Relaxed crystal structures

ScGaO3 (C2/m), relaxed in HSEsol:
{"group": "C2/m", "cell": {"a": 12.697, "b": 3.146, "c": 5.9, "beta": 102.27}, "sites": [["Ga", "4i", 0.0898, 0, 0.7908], ["Sc", "4i", 0.3447, 0, 0.6884], ["O", "4i", 0.1571, 0, 0.0954], ["O", "4i", 0.1724, 0, 0.5681], ["O", "4i", 0.4883, 0, 0.255]]}
